Relaxed point defects in BiSb3S6 (P21/m)

Each is one defect in a periodic cell, named by the atoms that it adds and removes. Nearby atoms may have rearranged, and its site needn't be the most stable one. Unless it was free, the lattice is the bulk crystal's, which may come from another functional.

One interstitial Bi atom (Bi7S36Sb18, charge +2, atomic moments summing to 0.6 μB), relaxed in r2SCAN+rVV10:
61
Lattice="0.0389 0 11.1719 11.4097 0 0.1021 0 11.6542 0" pbc="T T T"
Sb 7.406 6.781 0.238
Sb 7.456 2.937 0.334
Sb 7.424 10.635 0.351
S 1.414 2.777 0.816
S 1.439 6.785 0.759
S 1.399 10.77 0.823
S 5.053 6.777 1.182
S 5.193 3.156 1.343
S 5.175 10.406 1.381
Bi 3.667 0.974 1.899
Bi 11.239 0.96 2.036
Bi 0.146 4.842 2.046
Bi 0.129 8.727 2.037
S 8.005 0.961 2.077
S 8.042 4.888 2.057
S 8.051 8.667 2.06
S 2.351 4.825 3.572
S 2.34 8.764 3.575
Sb 6.037 4.934 3.66
Sb 6.078 8.62 3.704
S 1.885 0.971 3.829
Sb 6.149 0.946 3.903
S 10.85 6.787 4.374
S 10.767 2.997 4.491
S 10.763 10.602 4.498
S 7.181 3.053 4.879
S 7.262 6.758 4.918
S 7.245 10.429 4.974
Sb 1.741 6.799 5.175
Sb 1.624 3.058 5.396
Sb 1.623 10.528 5.396
S 4.489 0.919 6.121
Sb 9.663 0.983 6.246
S 4.368 4.847 6.196
S 4.373 8.65 6.204
Sb 9.636 4.898 6.279
Sb 9.636 8.731 6.268
S 0.525 0.976 7.102
S 0.54 4.906 7.102
S 0.554 8.696 7.104
Sb 5.57 2.927 7.31
Sb 5.599 10.55 7.309
Sb 5.492 6.739 7.476
S 9.072 2.93 7.928
S 9.082 10.675 7.924
S 9.054 6.804 8.002
S 3.373 2.885 8.728
S 3.362 10.635 8.724
S 3.403 6.773 8.957
Bi 11.316 2.937 9.412
Bi 11.328 10.681 9.402
Bi 11.308 6.814 9.51
S 6.402 0.947 9.611
S 6.305 4.823 9.707
S 6.303 8.732 9.715
Sb 4.031 0.927 10.053
S 10.013 0.986 10.657
Sb 4.055 4.902 10.741
Sb 4.037 8.647 10.713
S 10.059 8.79 10.748
S 10.059 4.851 10.754

One interstitial Sb atom (Bi6S36Sb19, charge +4, atomic moments summing to 0.7 μB), loosely relaxed in r2SCAN+rVV10:
61
Lattice="0.0389 0 11.1719 11.4097 0 0.1021 0 11.6542 0" pbc="T T T"
Sb 7.399 6.757 0.301
Sb 7.367 10.622 0.444
Sb 7.388 2.907 0.454
S 1.413 2.745 0.746
S 1.452 6.786 0.749
S 1.404 10.796 0.744
S 5.056 6.765 1.289
Sb 3.291 0.925 1.43
S 5.089 2.932 1.513
S 5.085 10.596 1.538
Bi 11.215 0.961 2.093
S 8.012 4.832 2.118
Bi 0.179 4.854 2.08
Bi 0.166 8.709 2.086
S 8.004 8.701 2.115
S 8.077 0.943 2.2
S 2.406 4.825 3.552
S 2.392 8.767 3.55
S 2.165 0.966 3.673
Sb 6.01 4.898 3.726
Sb 6.015 8.674 3.723
Sb 6.092 0.959 3.78
S 10.896 6.79 4.285
S 10.843 2.936 4.405
S 10.837 10.66 4.41
S 7.178 2.977 4.943
S 7.217 6.787 4.929
S 7.175 10.612 4.942
Sb 1.781 6.798 5.155
Sb 1.678 3.063 5.362
Sb 1.676 10.539 5.354
S 4.488 0.915 6.192
Sb 9.694 0.982 6.193
S 4.383 4.86 6.248
Sb 9.664 8.725 6.245
Sb 9.668 4.888 6.255
S 4.372 8.627 6.255
S 0.585 4.881 7.035
S 0.581 8.716 7.025
S 0.545 0.976 7.065
Sb 5.631 2.921 7.308
Sb 5.617 10.58 7.321
Sb 5.518 6.755 7.513
S 9.061 2.942 7.878
S 9.105 6.803 7.929
S 9.052 10.665 7.866
S 3.36 2.955 8.737
S 3.344 10.588 8.731
S 3.426 6.759 9.052
Bi 11.267 2.926 9.391
Bi 11.26 10.703 9.374
S 6.375 0.936 9.604
Bi 11.329 6.819 9.565
S 6.32 4.784 9.84
S 6.315 8.75 9.837
Sb 4.02 0.939 9.881
S 9.966 0.992 10.678
Sb 4.06 4.893 10.819
S 10.052 4.859 10.759
Sb 4.043 8.607 10.795
S 10.052 8.794 10.755

One interstitial Sb atom (Bi6S36Sb19, charge +2, atomic moments summing to 0.6 μB), relaxed in r2SCAN+rVV10:
61
Lattice="0.0389 0 11.1719 11.4097 0 0.1021 0 11.6542 0" pbc="T T T"
Sb 7.6 2.942 0.318
Sb 7.34 6.829 0.323
Sb 7.334 10.69 0.314
S 1.404 2.902 0.714
S 1.365 6.779 0.705
S 1.371 10.656 0.687
S 5.186 2.903 1.026
S 5.091 6.766 1.36
S 5.091 10.703 1.366
Bi 0.045 0.953 1.913
Bi 0.021 4.843 1.924
Bi 0.057 8.727 1.983
S 8.07 1.028 2.084
S 8.07 4.807 2.092
S 8.023 8.732 2.08
Sb 3.738 2.899 3.087
S 2.255 0.872 3.486
S 2.219 4.919 3.537
S 2.311 8.752 3.504
Sb 6.014 8.744 3.605
Sb 6.168 0.974 3.792
Sb 6.158 4.86 3.796
S 10.778 2.909 4.408
S 10.847 6.799 4.362
S 10.839 10.7 4.368
S 7.18 6.856 4.919
S 7.213 10.628 4.898
S 7.259 2.924 4.998
Sb 1.711 6.937 5.238
Sb 1.704 10.59 5.237
Sb 1.491 2.949 5.515
S 4.403 0.93 6.2
Sb 9.645 0.978 6.214
S 4.4 4.828 6.207
Sb 9.635 4.882 6.216
S 4.31 8.712 6.2
Sb 9.645 8.76 6.191
S 0.556 0.98 7.039
S 0.558 4.868 7.028
S 0.58 8.746 6.987
Sb 5.461 2.889 7.509
Sb 5.436 6.799 7.469
Sb 5.438 10.638 7.462
S 9.093 2.93 7.882
S 9.091 6.823 7.872
S 9.099 10.665 7.871
S 3.351 2.895 8.93
S 3.378 6.828 8.986
S 3.381 10.626 8.982
Bi 11.342 2.931 9.406
Bi 11.327 6.851 9.481
Bi 11.34 10.667 9.47
S 6.306 0.916 9.701
S 6.3 4.883 9.695
S 6.304 8.731 9.829
Sb 4.016 0.905 10.644
S 10.037 0.993 10.639
Sb 4.015 4.878 10.637
S 10.024 4.876 10.644
S 9.985 8.766 10.679
Sb 4.043 8.723 10.85
